Relaxed surfaces of Co5Ge7Rh16 (P4/mmm)

Miller indices refer to the conventional cell with roughly a = 8.2 Å, c = 5.8 Å. A slab's termination, or an adsorbate's site, needn't be the most stable one. Unless it was free, the lattice is the bulk crystal's, which may come from another functional.

A (001) slab (10 Co, 14 Ge and 32 Rh atoms, net moment 34.4 μB), relaxed in r2SCAN:
56
Lattice="8.2493 0 0 0 8.2493 0 0 0 25.9837" pbc="T T F"
Ge 6.161 2.088 7.416
Ge 2.088 6.161 7.416
Rh 2.085 0.06 8.583
Rh 0.06 2.085 8.583
Rh 8.189 6.165 8.583
Rh 6.165 8.189 8.583
Rh 4.087 2.06 8.673
Rh 2.06 4.087 8.673
Rh 6.189 4.162 8.673
Rh 4.162 6.189 8.673
Co 0 0 10.031
Co 6.259 1.99 10.03
Co 1.99 6.259 10.03
Ge 4.125 0 10.082
Co 1.998 1.998 10.114
Ge 0 4.125 10.082
Ge 4.125 4.125 10.083
Co 6.251 6.251 10.114
Rh 4.136 2.06 11.548
Rh 2.06 4.136 11.548
Rh 6.189 4.113 11.548
Rh 4.113 6.189 11.548
Rh 6.186 0.009 11.603
Rh 8.24 2.064 11.603
Rh 0.009 6.186 11.603
Rh 2.064 8.24 11.603
Ge 2.09 2.09 12.99
Ge 6.159 2.09 12.994
Ge 2.09 6.159 12.994
Ge 6.159 6.159 12.99
Rh 2.064 0.009 14.381
Rh 0.009 2.064 14.381
Rh 4.113 2.06 14.435
Rh 2.06 4.113 14.435
Rh 6.189 4.136 14.435
Rh 4.136 6.189 14.435
Rh 8.24 6.186 14.381
Rh 6.186 8.24 14.381
Ge 4.125 0 15.902
Co 6.251 1.998 15.87
Ge 0 4.125 15.902
Ge 4.125 4.125 15.901
Co 1.998 6.251 15.87
Co 0 0 15.953
Co 1.99 1.99 15.954
Co 6.259 6.259 15.954
Rh 4.162 2.06 17.31
Rh 6.189 4.087 17.31
Rh 2.06 4.162 17.31
Rh 4.087 6.189 17.31
Rh 6.165 0.06 17.4
Rh 8.189 2.085 17.4
Rh 0.06 6.165 17.4
Rh 2.085 8.189 17.4
Ge 2.088 2.088 18.567
Ge 6.161 6.161 18.567

A (001) slab with N added as an adsorbate (10 Co, 14 Ge, 1 N and 32 Rh atoms, net moment 32.4 μB), relaxed in r2SCAN with the first 30 atoms held:
57
Lattice="8.2493 0 0 0 8.2493 0 0 0 25.9837" pbc="T T F"
Ge 6.161 2.088 6.166
Ge 2.088 6.161 6.166
Rh 2.085 0.06 7.333
Rh 0.06 2.085 7.333
Rh 8.189 6.165 7.333
Rh 6.165 8.189 7.333
Rh 4.087 2.06 7.423
Rh 2.06 4.087 7.423
Rh 6.189 4.162 7.423
Rh 4.162 6.189 7.423
Co 0 0 8.781
Ge 4.125 0 8.832
Co 6.259 1.99 8.78
Ge 0 4.125 8.832
Ge 4.125 4.125 8.833
Co 1.99 6.259 8.78
Co 1.998 1.998 8.864
Co 6.251 6.251 8.864
Rh 4.136 2.06 10.298
Rh 2.06 4.136 10.298
Rh 6.189 4.113 10.298
Rh 4.113 6.189 10.298
Rh 6.186 0.009 10.353
Rh 8.24 2.064 10.353
Rh 0.009 6.186 10.353
Rh 2.064 8.24 10.353
Ge 2.09 2.09 11.74
Ge 6.159 2.09 11.744
Ge 2.09 6.159 11.744
Ge 6.159 6.159 11.74
Rh 6.196 0 13.14
Rh 0 2.053 13.14
Rh 0.003 6.168 13.119
Rh 2.081 8.247 13.119
Rh 4.119 2.059 13.171
Rh 2.063 4.118 13.204
Rh 6.191 4.13 13.171
Rh 4.131 6.186 13.204
Ge 4.122 0.004 14.646
Ge 4.132 4.118 14.639
Ge 8.245 4.128 14.646
Co 1.972 6.277 14.614
Co 0.054 8.195 14.619
Co 1.999 1.97 14.676
Co 6.213 2.037 14.668
Co 6.279 6.25 14.676
Rh 4.104 2.059 16.047
Rh 6.191 4.145 16.047
Rh 6.178 0.007 16.078
Rh 8.243 2.071 16.078
Rh 2.067 4.18 16.114
Rh 4.069 6.182 16.114
Rh 0.041 6.136 16.283
Rh 2.113 8.209 16.283
N 2.029 6.221 16.493
Ge 2.058 2.118 17.374
Ge 6.131 6.191 17.375

A (001) slab with O added as an adsorbate (10 Co, 14 Ge, 1 O and 32 Rh atoms, net moment 33.7 μB), relaxed in r2SCAN with the first 30 atoms held:
57
Lattice="8.2493 0 0 0 8.2493 0 0 0 25.9837" pbc="T T F"
Ge 6.161 2.088 6.166
Ge 2.088 6.161 6.166
Rh 2.085 0.06 7.333
Rh 0.06 2.085 7.333
Rh 8.189 6.165 7.333
Rh 6.165 8.189 7.333
Rh 4.087 2.06 7.423
Rh 2.06 4.087 7.423
Rh 6.189 4.162 7.423
Rh 4.162 6.189 7.423
Co 0 0 8.781
Ge 4.125 0 8.832
Co 6.259 1.99 8.78
Ge 0 4.125 8.832
Ge 4.125 4.125 8.833
Co 1.99 6.259 8.78
Co 1.998 1.998 8.864
Co 6.251 6.251 8.864
Rh 4.136 2.06 10.298
Rh 2.06 4.136 10.298
Rh 6.189 4.113 10.298
Rh 4.113 6.189 10.298
Rh 6.186 0.009 10.353
Rh 8.24 2.064 10.353
Rh 0.009 6.186 10.353
Rh 2.064 8.24 10.353
Ge 2.09 2.09 11.74
Ge 6.159 2.09 11.744
Ge 2.09 6.159 11.744
Ge 6.159 6.159 11.74
Rh 2.103 0.017 13.107
Rh 0.01 2.054 13.144
Rh 8.233 6.147 13.107
Rh 6.196 8.239 13.145
Rh 4.119 2.055 13.185
Rh 2.065 4.106 13.204
Rh 6.194 4.13 13.184
Rh 4.143 6.184 13.204
Co 1.964 6.286 14.521
Co 6.225 2.025 14.632
Ge 4.121 4.128 14.648
Co 2.002 1.953 14.711
Ge 0.023 4.136 14.667
Co 6.295 6.247 14.711
Co 0.08 8.171 14.655
Ge 4.114 8.226 14.666
Rh 4.141 2.045 16.035
Rh 6.204 4.108 16.036
Rh 6.201 0.023 16.077
Rh 8.226 2.05 16.078
Rh 2.077 4.189 16.127
Rh 4.059 6.172 16.126
Rh 0.124 6.129 16.309
Rh 2.12 8.125 16.312
O 2.075 6.175 17.078
Ge 2.075 2.073 17.318
Ge 6.177 6.175 17.318

A (001) slab with O added as an adsorbate (10 Co, 14 Ge, 1 O and 32 Rh atoms, net moment 34.3 μB), relaxed in r2SCAN with the first 30 atoms held:
57
Lattice="8.2493 0 0 0 8.2493 0 0 0 25.9837" pbc="T T F"
Ge 6.161 2.088 6.166
Ge 2.088 6.161 6.166
Rh 2.085 0.06 7.333
Rh 0.06 2.085 7.333
Rh 8.189 6.165 7.333
Rh 6.165 8.189 7.333
Rh 4.087 2.06 7.423
Rh 2.06 4.087 7.423
Rh 6.189 4.162 7.423
Rh 4.162 6.189 7.423
Co 0 0 8.781
Ge 4.125 0 8.832
Co 6.259 1.99 8.78
Ge 0 4.125 8.832
Ge 4.125 4.125 8.833
Co 1.99 6.259 8.78
Co 1.998 1.998 8.864
Co 6.251 6.251 8.864
Rh 4.136 2.06 10.298
Rh 2.06 4.136 10.298
Rh 6.189 4.113 10.298
Rh 4.113 6.189 10.298
Rh 6.186 0.009 10.353
Rh 8.24 2.064 10.353
Rh 0.009 6.186 10.353
Rh 2.064 8.24 10.353
Ge 2.09 2.09 11.74
Ge 6.159 2.09 11.744
Ge 2.09 6.159 11.744
Ge 6.159 6.159 11.74
Rh 2.114 0.011 13.106
Rh 6.189 0 13.143
Rh 0.011 2.114 13.106
Rh 0 6.189 13.143
Rh 4.128 2.066 13.196
Rh 2.066 4.128 13.196
Rh 6.188 4.129 13.18
Rh 4.129 6.188 13.18
Ge 4.123 4.123 14.634
Co 0.07 0.07 14.651
Co 1.941 1.941 14.724
Co 6.311 1.992 14.674
Ge 8.247 4.13 14.65
Co 6.24 6.24 14.677
Co 1.992 6.311 14.674
Ge 4.13 8.247 14.65
Rh 4.139 2.051 16.042
Rh 2.051 4.139 16.042
Rh 6.189 4.095 16.046
Rh 4.095 6.189 16.046
Rh 6.17 0.027 16.12
Rh 0.027 6.17 16.12
Rh 8.212 2.075 16.22
Rh 2.075 8.212 16.22
Ge 6.156 6.156 17.325
Ge 2.353 2.353 17.619
O 1.085 1.085 17.754
